Relaxed structures from a DFT study of interstitial C at the coincidence interface of tetragonal MoSi2(110) with bcc Ta(110)

They can include metastable forms and reference structures, such as a clean host or a free molecule. Learned potentials proposed many of the starting structures, and made any amorphous part.

A periodic cell (CMo36Si72Ta56), relaxed in r2SCAN with the first 32 atoms held:
165
Lattice="-4.5389 7.8367 0 -9.0132 -7.8367 0 0 0 23.0665" pbc="T T T"
Ta -7.262 -4.161 19.727
Ta -6.916 -1.426 19.727
Ta -9.531 -0.243 19.727
Ta -9.186 2.493 19.727
Ta -10.165 -5.786 19.816
Ta -9.807 -2.971 19.803
Ta -4.37 -2.616 19.803
Ta -12.435 -1.868 19.816
Ta -1.448 -0.834 19.837
Ta -4.012 0.199 19.816
Ta -12.077 0.948 19.803
Ta -6.64 1.302 19.803
Ta -3.717 3.084 19.837
Ta -6.282 4.118 19.816
Si -9.293 -4.247 22.044
Si -4.885 -1.34 22.044
Si -11.562 -0.328 22.044
Si -7.155 2.578 22.044
Si -7.066 -5.446 22.104
Si -4.842 -4.059 22.104
Mo -7.089 -2.794 22.148
Si -9.336 -1.528 22.104
Si -7.111 -0.141 22.104
Si -2.608 -0.109 22.122
Mo -9.358 1.125 22.148
Si -2.557 2.359 22.122
Si -4.878 3.809 22.122
Si -4.826 6.277 22.122
Mo -9.31 -6.772 22.207
Mo -11.579 -2.854 22.207
Mo -4.868 1.185 22.207
Mo -7.137 5.104 22.207
Si -8.194 -6.07 1.313
Mo -10.45 -4.761 1.322
Mo -5.945 -4.745 1.288
Si -8.198 -3.456 1.293
Si -10.464 -2.152 1.315
Si -5.963 -2.114 1.29
Mo -12.719 -0.844 1.322
Mo -8.215 -0.826 1.29
Mo -3.71 -0.808 1.321
Si -10.467 0.461 1.293
Si -5.966 0.5 1.317
Si -1.443 0.482 1.327
Si -8.231 1.804 1.29
Si -3.705 1.784 1.326
Mo -5.979 3.11 1.321
Si -8.234 4.418 1.315
Si -3.712 4.401 1.329
Si -5.974 5.703 1.325
Mo -9.316 -6.696 3.578
Si -7.051 -5.383 3.566
Si -9.334 -4.09 3.569
Si -4.822 -4.09 3.561
Mo -11.584 -2.778 3.581
Mo -7.072 -2.778 3.567
Si -9.32 -1.465 3.57
Si -4.811 -1.465 3.57
Si -11.602 -0.172 3.57
Si -7.095 -0.174 3.568
Si -2.575 -0.172 3.57
Mo -9.342 1.141 3.567
Mo -4.829 1.141 3.578
Si -7.08 2.453 3.569
Si -2.557 2.454 3.574
Si -4.843 3.747 3.573
Mo -7.097 5.06 3.577
Si -4.825 6.372 3.576
Si -8.195 -6.045 5.829
Mo -10.443 -4.729 5.833
Mo -5.927 -4.727 5.825
Si -8.179 -3.414 5.832
Si -10.462 -2.123 5.84
Si -5.951 -2.124 5.833
Mo -12.712 -0.812 5.831
Mo -8.199 -0.815 5.835
Mo -3.684 -0.81 5.827
Si -10.446 0.499 5.833
Si -5.938 0.5 5.834
Si -1.416 0.5 5.827
Si -8.217 1.792 5.832
Si -3.701 1.795 5.834
Mo -5.953 3.11 5.826
Si -8.203 4.421 5.83
Si -3.681 4.422 5.839
Si -5.968 5.714 5.835
Mo -9.296 -6.696 8.084
Si -7.011 -5.383 8.055
Si -9.31 -4.08 8.092
Si -4.791 -4.046 8.095
Mo -11.565 -2.77 8.105
Mo -7.059 -2.764 8.111
Si -9.311 -1.47 8.124
Si -4.805 -1.44 8.084
Si -11.575 -0.171 8.109
Si -7.073 -0.139 8.11
Si -2.551 -0.148 8.088
Mo -9.314 1.151 8.095
Mo -4.824 1.172 8.081
Si -7.072 2.476 8.082
Si -2.558 2.46 8.088
Si -4.821 3.77 8.081
Mo -7.089 5.095 8.082
Si -4.825 6.385 8.098
Si -8.107 -6.035 10.221
Mo -10.425 -4.767 10.274
Mo -5.888 -4.718 10.279
Si -5.918 -2.07 10.343
Mo -12.692 -0.828 10.299
Mo -8.189 -0.818 10.332
Mo -3.704 -0.741 10.263
Mo -5.965 3.17 10.256
Si -8.128 -3.466 10.404
Si -10.406 -2.248 10.45
Si -1.412 0.444 10.408
Si -10.388 0.516 10.389
Si -5.987 0.641 10.422
Si -8.178 1.847 10.353
Si -3.729 1.894 10.359
Si -3.672 4.374 10.352
Si -8.247 4.568 10.42
Si -5.992 5.818 10.39
C -12.32 0.768 11.823
Ta -4.901 4.941 12.642
Ta -8.707 -5.091 12.662
Ta -11.307 -3.871 12.674
Ta -5.877 -3.384 12.702
Ta -2.949 -1.789 12.669
Ta -11.011 -0.986 12.664
Ta -5.575 -0.663 12.664
Ta -8.106 0.531 12.734
Ta -2.645 1.11 12.651
Ta -5.198 2.134 12.665
Ta -7.84 3.268 12.662
Ta -8.487 -2.243 12.764
Ta -10.635 1.732 12.848
Ta -0.244 -0.12 12.941
Ta -7.296 -4.215 15.084
Ta -9.867 -3.094 15.078
Ta -4.386 -2.54 15.088
Ta -6.967 -1.417 15.076
Ta -9.562 -0.299 15.087
Ta -4.08 0.255 15.066
Ta -6.643 1.369 15.098
Ta -1.185 1.941 15.075
Ta -9.21 2.513 15.113
Ta -3.749 3.055 15.092
Ta -6.336 4.148 15.062
Ta -3.453 5.846 15.066
Ta -1.535 -0.905 15.185
Ta -12.148 0.829 15.204
Ta -8.722 -5.036 17.401
Ta -5.808 -3.365 17.39
Ta -8.417 -2.249 17.384
Ta -2.916 -1.702 17.443
Ta -10.996 -1.113 17.401
Ta -5.495 -0.581 17.387
Ta -8.07 0.546 17.397
Ta -2.608 1.119 17.412
Ta -10.671 1.676 17.415
Ta -5.173 2.214 17.433
Ta -7.756 3.335 17.392
Ta -2.297 3.923 17.416
Ta -4.871 5.015 17.412
Ta -0.039 -0.008 17.471

A slab (CMo36Si72Ta56), relaxed in r2SCAN with the first 32 atoms held:
165
Lattice="-4.5389 7.8367 0 -9.0132 -7.8367 0 0 0 33.63" pbc="T T F"
Ta -7.262 -4.16 13.429
Ta -6.917 -1.425 13.429
Ta -9.532 -0.241 13.429
Ta -9.186 2.494 13.429
Ta -10.166 -5.785 13.518
Ta -9.808 -2.969 13.505
Ta -4.371 -2.615 13.505
Ta -12.436 -1.866 13.518
Ta -1.448 -0.833 13.539
Ta -4.013 0.201 13.518
Ta -12.078 0.949 13.505
Ta -6.64 1.304 13.505
Ta -3.718 3.086 13.539
Ta -6.283 4.119 13.518
Si -9.293 -4.246 15.746
Si -4.886 -1.339 15.746
Si -11.563 -0.327 15.746
Si -7.155 2.58 15.746
Si -7.067 -5.445 15.807
Si -4.843 -4.058 15.807
Mo -7.089 -2.792 15.85
Si -9.337 -1.526 15.807
Si -7.112 -0.139 15.807
Si -2.609 -0.108 15.824
Mo -9.359 1.126 15.85
Si -2.557 2.36 15.824
Si -4.878 3.811 15.824
Si -4.827 6.279 15.824
Mo -9.31 -6.771 15.909
Mo -11.58 -2.852 15.909
Mo -4.868 1.186 15.909
Mo -7.138 5.105 15.909
C -6.933 -1.394 6.14
Ta -8.698 -2.412 6.415
Ta -5.174 -0.373 6.429
Ta -8.741 -5.147 6.482
Ta -5.848 -3.277 6.477
Ta -2.788 -1.694 6.491
Ta -11.082 -1.095 6.495
Ta -8.021 0.489 6.476
Ta -2.568 1.125 6.513
Ta -10.673 1.675 6.45
Ta -5.129 2.362 6.478
Ta -7.736 3.375 6.459
Ta -2.292 3.914 6.501
Ta -4.863 5.05 6.514
Ta -4.534 7.83 6.505
Ta -6.934 -1.395 8.642
Ta -7.273 -4.193 8.719
Ta -4.344 -2.497 8.728
Ta -9.524 -0.291 8.723
Ta -6.594 1.407 8.727
Ta -9.205 2.523 8.676
Ta -9.889 -3.103 8.835
Ta -1.437 -0.835 8.834
Ta -3.983 0.314 8.846
Ta -12.091 0.851 8.783
Ta -1.141 1.951 8.819
Ta -3.716 3.098 8.82
Ta -6.32 4.199 8.793
Ta -3.419 5.885 8.831
Ta -8.69 -5.009 11.1
Ta -5.79 -3.341 11.065
Ta -8.385 -2.229 11.081
Ta -2.891 -1.7 11.14
Ta -10.967 -1.087 11.102
Ta -5.487 -0.577 11.082
Ta -8.045 0.556 11.064
Ta -2.585 1.122 11.139
Ta -10.645 1.689 11.079
Ta -5.165 2.227 11.136
Ta -7.764 3.336 11.08
Ta -4.861 5.043 11.135
Ta -0.014 0.022 11.155
Ta -2.29 3.943 11.157
Si -8.206 -6.078 18.087
Mo -10.46 -4.769 18.095
Mo -5.955 -4.752 18.062
Si -8.209 -3.463 18.063
Si -10.475 -2.159 18.088
Si -5.971 -2.121 18.064
Mo -12.73 -0.851 18.095
Mo -8.224 -0.833 18.062
Mo -3.719 -0.816 18.095
Si -10.478 0.455 18.064
Si -5.974 0.493 18.087
Si -1.452 0.475 18.1
Si -8.24 1.797 18.064
Si -3.714 1.777 18.1
Mo -5.989 3.102 18.095
Si -8.243 4.41 18.087
Si -3.721 4.393 18.1
Si -5.984 5.695 18.1
Si -7.071 -5.399 20.342
Si -9.352 -4.105 20.347
Si -4.839 -4.106 20.342
Mo -7.09 -2.793 20.34
Si -9.341 -1.48 20.343
Si -4.828 -1.482 20.348
Si -11.621 -0.186 20.348
Si -7.109 -0.188 20.342
Mo -9.359 1.125 20.34
Si -7.098 2.437 20.347
Mo -9.335 -6.712 20.353
Mo -11.604 -2.794 20.353
Si -2.591 -0.187 20.352
Mo -4.845 1.126 20.353
Si -2.576 2.438 20.352
Si -4.86 3.731 20.352
Mo -7.115 5.044 20.353
Si -4.845 6.356 20.352
Si -8.217 -6.064 22.613
Mo -10.472 -4.752 22.608
Mo -5.956 -4.753 22.604
Si -8.209 -3.441 22.609
Si -10.486 -2.145 22.613
Si -5.972 -2.146 22.609
Mo -12.741 -0.834 22.608
Mo -8.225 -0.835 22.604
Mo -3.709 -0.835 22.608
Si -10.478 0.477 22.609
Si -5.964 0.476 22.613
Si -1.445 0.476 22.615
Si -8.241 1.772 22.609
Si -3.723 1.773 22.615
Mo -5.978 3.083 22.608
Si -8.233 4.394 22.613
Si -3.714 4.395 22.615
Si -5.993 5.691 22.615
Mo -9.338 -6.712 24.855
Si -7.067 -5.397 24.893
Si -9.361 -4.11 24.894
Si -4.845 -4.11 24.893
Mo -11.608 -2.794 24.855
Mo -7.091 -2.794 24.852
Si -9.337 -1.478 24.893
Si -4.82 -1.479 24.894
Si -11.63 -0.191 24.894
Si -7.114 -0.192 24.893
Si -2.597 -0.192 24.896
Mo -9.36 1.124 24.852
Mo -4.843 1.124 24.854
Si -7.09 2.439 24.894
Si -2.571 2.44 24.896
Si -4.866 3.727 24.896
Mo -7.113 5.042 24.854
Si -4.841 6.358 24.896
Mo -10.473 -4.753 27.046
Mo -5.956 -4.754 27.045
Mo -12.742 -0.835 27.046
Mo -8.225 -0.835 27.045
Mo -3.709 -0.836 27.046
Mo -5.978 3.083 27.046
Si -8.235 -6.081 27.13
Si -8.193 -3.425 27.128
Si -10.505 -2.163 27.13
Si -5.988 -2.163 27.128
Si -10.462 0.493 27.128
Si -5.946 0.492 27.13
Si -1.428 0.493 27.13
Si -8.258 1.755 27.128
Si -3.74 1.755 27.13
Si -8.215 4.411 27.13
Si -3.697 4.411 27.13
Si -6.01 5.673 27.13

A slab (CMo36Si72Ta56), relaxed in r2SCAN with the first 32 atoms held:
165
Lattice="-4.5389 7.8367 0 -9.0132 -7.8367 0 0 0 33.63" pbc="T T F"
Ta -7.262 -4.16 13.429
Ta -6.917 -1.425 13.429
Ta -9.532 -0.241 13.429
Ta -9.186 2.494 13.429
Ta -10.166 -5.785 13.518
Ta -9.808 -2.969 13.505
Ta -4.371 -2.615 13.505
Ta -12.436 -1.866 13.518
Ta -1.448 -0.833 13.539
Ta -4.013 0.201 13.518
Ta -12.078 0.949 13.505
Ta -6.64 1.304 13.505
Ta -3.718 3.086 13.539
Ta -6.283 4.119 13.518
Si -9.293 -4.246 15.746
Si -4.886 -1.339 15.746
Si -11.563 -0.327 15.746
Si -7.155 2.58 15.746
Si -7.067 -5.445 15.807
Si -4.843 -4.058 15.807
Mo -7.089 -2.792 15.85
Si -9.337 -1.526 15.807
Si -7.112 -0.139 15.807
Si -2.609 -0.108 15.824
Mo -9.359 1.126 15.85
Si -2.557 2.36 15.824
Si -4.878 3.811 15.824
Si -4.827 6.279 15.824
Mo -9.31 -6.771 15.909
Mo -11.58 -2.852 15.909
Mo -4.868 1.186 15.909
Mo -7.138 5.105 15.909
C -12.411 -1.955 6.147
Ta -10.647 -0.934 6.407
Ta -5.16 4.865 6.425
Ta -8.678 -5.029 6.458
Ta -5.799 -3.342 6.497
Ta -8.268 -2.259 6.487
Ta -2.994 -1.634 6.49
Ta -5.465 -0.554 6.503
Ta -13.502 -0.079 6.482
Ta -8.043 0.566 6.496
Ta -2.594 1.123 6.465
Ta -10.605 1.798 6.476
Ta -5.199 2.141 6.479
Ta -7.764 3.372 6.505
Ta -2.317 3.999 6.485
Ta -10.142 -5.872 8.688
Ta -9.824 -3.057 8.725
Ta -12.412 -1.952 8.652
Ta -1.447 -0.846 8.742
Ta -12.075 0.846 8.723
Ta -3.739 3.086 8.741
Ta -7.26 -4.199 8.775
Ta -4.354 -2.507 8.816
Ta -6.912 -1.395 8.812
Ta -9.461 -0.246 8.827
Ta -4.012 0.299 8.792
Ta -6.616 1.395 8.805
Ta -9.192 2.537 8.8
Ta -6.35 4.18 8.844
Ta -8.727 -5.026 11.076
Ta -5.789 -3.35 11.117
Ta -8.408 -2.248 11.103
Ta -2.865 -1.671 11.14
Ta -10.985 -1.099 11.08
Ta -5.461 -0.57 11.115
Ta -0.006 0.009 11.101
Ta -8.045 0.567 11.117
Ta -2.556 1.142 11.098
Ta -10.682 1.679 11.1
Ta -5.131 2.235 11.136
Ta -7.743 3.356 11.115
Ta -2.293 3.954 11.103
Ta -4.84 5.051 11.101
Si -8.206 -6.077 18.088
Mo -10.46 -4.769 18.095
Mo -5.955 -4.751 18.062
Si -8.208 -3.463 18.064
Si -10.475 -2.159 18.088
Si -5.971 -2.121 18.064
Mo -12.73 -0.851 18.095
Mo -8.224 -0.833 18.062
Mo -3.719 -0.816 18.095
Si -10.478 0.455 18.064
Si -5.974 0.493 18.087
Si -1.452 0.475 18.1
Si -8.24 1.797 18.064
Si -3.714 1.777 18.1
Mo -5.988 3.103 18.095
Si -8.243 4.411 18.087
Si -3.721 4.393 18.1
Si -5.984 5.696 18.1
Si -7.071 -5.398 20.342
Si -9.351 -4.104 20.348
Si -4.839 -4.105 20.342
Mo -7.09 -2.792 20.34
Si -9.34 -1.479 20.343
Si -4.828 -1.481 20.348
Si -11.62 -0.185 20.348
Si -7.108 -0.187 20.342
Mo -9.359 1.126 20.34
Si -7.097 2.438 20.347
Mo -9.334 -6.711 20.353
Mo -11.603 -2.792 20.353
Si -2.591 -0.186 20.352
Mo -4.845 1.127 20.353
Si -2.575 2.439 20.352
Si -4.86 3.732 20.352
Mo -7.114 5.045 20.353
Si -4.845 6.357 20.352
Si -8.216 -6.062 22.613
Mo -10.471 -4.751 22.608
Mo -5.955 -4.751 22.605
Si -8.208 -3.439 22.609
Si -10.486 -2.143 22.613
Si -5.971 -2.144 22.609
Mo -12.74 -0.832 22.608
Mo -8.224 -0.833 22.605
Mo -3.708 -0.833 22.608
Si -10.477 0.479 22.609
Si -5.963 0.478 22.613
Si -1.444 0.478 22.615
Si -8.241 1.774 22.609
Si -3.722 1.775 22.615
Mo -5.978 3.085 22.608
Si -8.232 4.396 22.613
Si -3.713 4.397 22.615
Si -5.992 5.693 22.615
Mo -9.337 -6.71 24.855
Si -7.066 -5.394 24.893
Si -9.36 -4.107 24.895
Si -4.843 -4.108 24.893
Mo -11.606 -2.792 24.855
Mo -7.089 -2.792 24.852
Si -9.335 -1.476 24.893
Si -4.819 -1.477 24.894
Si -11.629 -0.189 24.894
Si -7.113 -0.19 24.893
Si -2.596 -0.19 24.896
Mo -9.359 1.126 24.852
Mo -4.842 1.126 24.855
Si -7.088 2.442 24.894
Si -2.57 2.442 24.896
Si -4.865 3.729 24.896
Mo -7.111 5.044 24.855
Si -4.839 6.361 24.896
Mo -10.472 -4.751 27.047
Mo -5.955 -4.751 27.045
Mo -12.741 -0.832 27.047
Mo -8.224 -0.833 27.045
Mo -3.707 -0.833 27.046
Mo -5.977 3.085 27.046
Si -8.234 -6.079 27.13
Si -8.192 -3.423 27.128
Si -10.503 -2.16 27.13
Si -5.987 -2.161 27.128
Si -10.461 0.495 27.128
Si -5.945 0.495 27.13
Si -1.426 0.495 27.13
Si -8.257 1.757 27.128
Si -3.739 1.757 27.13
Si -8.214 4.413 27.13
Si -3.696 4.414 27.131
Si -6.009 5.676 27.13

A slab (CMo36Si72Ta56), relaxed in r2SCAN with the first 32 atoms held:
165
Lattice="-4.5389 7.8367 0 -9.0132 -7.8367 0 0 0 33.63" pbc="T T F"
Ta -7.262 -4.16 13.429
Ta -6.917 -1.425 13.429
Ta -9.532 -0.241 13.429
Ta -9.186 2.494 13.429
Ta -10.166 -5.785 13.518
Ta -9.808 -2.969 13.505
Ta -4.371 -2.615 13.505
Ta -12.436 -1.866 13.518
Ta -1.448 -0.833 13.539
Ta -4.013 0.201 13.518
Ta -12.078 0.949 13.505
Ta -6.64 1.304 13.505
Ta -3.718 3.086 13.539
Ta -6.283 4.119 13.518
Si -9.293 -4.246 15.746
Si -4.886 -1.339 15.746
Si -11.563 -0.327 15.746
Si -7.155 2.58 15.746
Si -7.067 -5.445 15.807
Si -4.843 -4.058 15.807
Mo -7.089 -2.792 15.85
Si -9.337 -1.526 15.807
Si -7.112 -0.139 15.807
Si -2.609 -0.108 15.824
Mo -9.359 1.126 15.85
Si -2.557 2.36 15.824
Si -4.878 3.811 15.824
Si -4.827 6.279 15.824
Mo -9.31 -6.771 15.909
Mo -11.58 -2.852 15.909
Mo -4.868 1.186 15.909
Mo -7.138 5.105 15.909
Ta -8.697 -5.039 6.498
Ta -5.798 -3.35 6.491
Ta -8.382 -2.234 6.491
Ta -2.897 -1.664 6.495
Ta -10.967 -1.12 6.498
Ta -5.483 -0.545 6.498
Ta -8.067 0.568 6.491
Ta -2.583 1.126 6.505
Ta -10.651 1.684 6.491
Ta -5.166 2.255 6.495
Ta -7.752 3.373 6.498
Ta -2.27 3.916 6.495
Ta -4.853 5.045 6.505
Ta -4.539 7.835 6.495
Ta -10.147 -5.874 8.774
Ta -7.248 -4.191 8.76
Ta -9.834 -3.075 8.764
Ta -4.346 -2.509 8.764
Ta -12.416 -1.955 8.774
Ta -6.932 -1.393 8.76
Ta -1.449 -0.833 8.776
Ta -9.517 -0.273 8.76
Ta -4.033 0.29 8.774
Ta -12.103 0.844 8.764
Ta -6.615 1.409 8.764
Ta -9.202 2.525 8.76
Ta -3.718 3.086 8.776
Ta -6.303 4.208 8.774
Ta -8.708 -5.014 11.094
Ta -5.781 -3.348 11.097
Ta -8.399 -2.236 11.097
Ta -2.878 -1.686 11.132
Ta -10.978 -1.096 11.094
Ta -5.471 -0.569 11.094
Ta -0.019 0.021 11.132
Ta -8.05 0.57 11.097
Ta -2.583 1.127 11.113
Ta -10.668 1.683 11.097
Ta -5.148 2.232 11.132
Ta -7.741 3.349 11.094
Ta -2.288 3.94 11.132
Ta -4.853 5.045 11.113
Si -8.206 -6.077 18.089
Mo -10.461 -4.768 18.093
Mo -5.955 -4.751 18.062
Si -8.208 -3.463 18.064
Si -10.476 -2.158 18.088
Si -5.97 -2.121 18.064
Mo -12.73 -0.85 18.094
Mo -8.224 -0.833 18.062
Mo -3.719 -0.816 18.094
Si -10.479 0.455 18.064
Si -5.973 0.492 18.088
Si -1.452 0.476 18.101
Si -8.241 1.797 18.064
Si -3.714 1.777 18.1
Mo -5.988 3.102 18.093
Si -8.243 4.411 18.088
Si -3.722 4.394 18.1
Si -5.984 5.695 18.101
Si -7.072 -5.398 20.344
Si -9.352 -4.103 20.346
Si -4.838 -4.105 20.344
Mo -7.089 -2.792 20.339
Si -9.341 -1.479 20.342
Si -4.826 -1.481 20.35
Si -11.624 -0.185 20.35
Si -7.108 -0.188 20.342
Mo -9.36 1.125 20.339
Si -7.098 2.437 20.346
Mo -9.336 -6.71 20.353
Mo -11.605 -2.792 20.353
Si -2.589 -0.188 20.355
Mo -4.844 1.126 20.353
Si -2.576 2.439 20.352
Si -4.86 3.731 20.352
Mo -7.114 5.043 20.353
Si -4.847 6.357 20.355
Si -8.222 -6.061 22.619
Mo -5.956 -4.752 22.603
Mo -10.472 -4.749 22.606
Si -8.207 -3.438 22.604
Si -10.488 -2.14 22.613
Si -5.967 -2.145 22.609
Mo -12.748 -0.831 22.612
Mo -8.225 -0.834 22.6
Mo -3.702 -0.837 22.611
Si -10.483 0.477 22.609
Si -5.962 0.472 22.613
Si -1.443 0.48 22.622
Si -8.243 1.77 22.604
Si -3.72 1.769 22.614
Mo -5.977 3.081 22.606
Si -8.228 4.394 22.619
Si -3.716 4.4 22.614
Si -5.994 5.689 22.622
Mo -11.61 -2.779 24.849
Mo -7.082 -2.786 24.844
Mo -9.368 1.118 24.844
Mo -4.839 1.111 24.849
Mo -9.339 -6.691 24.87
Si -7.075 -5.39 24.89
Si -9.358 -4.087 24.875
Si -4.837 -4.115 24.89
Si -9.338 -1.476 24.895
Si -4.809 -1.486 24.897
Si -11.641 -0.182 24.898
Si -7.112 -0.192 24.895
Si -2.584 -0.187 24.911
Si -7.092 2.419 24.875
Si -2.578 2.451 24.886
Si -4.859 3.719 24.886
Mo -7.111 5.023 24.869
Si -4.853 6.355 24.911
Mo -5.956 -4.752 27.036
Mo -10.466 -4.669 27.022
Mo -5.984 3.001 27.022
Si -8.185 -3.428 27.103
Si -10.556 -2.076 27.128
Si -5.957 -2.138 27.108
Mo -12.835 -0.846 27.067
Mo -8.226 -0.834 27.05
Mo -3.615 -0.823 27.068
Si -5.894 0.408 27.129
Si -10.494 0.47 27.109
Si -8.265 1.76 27.103
Si -3.75 1.793 27.133
Si -3.686 4.376 27.133
Si -8.236 -6 27.165
Si -1.459 0.758 27.218
Si -8.214 4.332 27.164
Si -5.978 5.412 27.215
C -1.45 -0.834 28.009
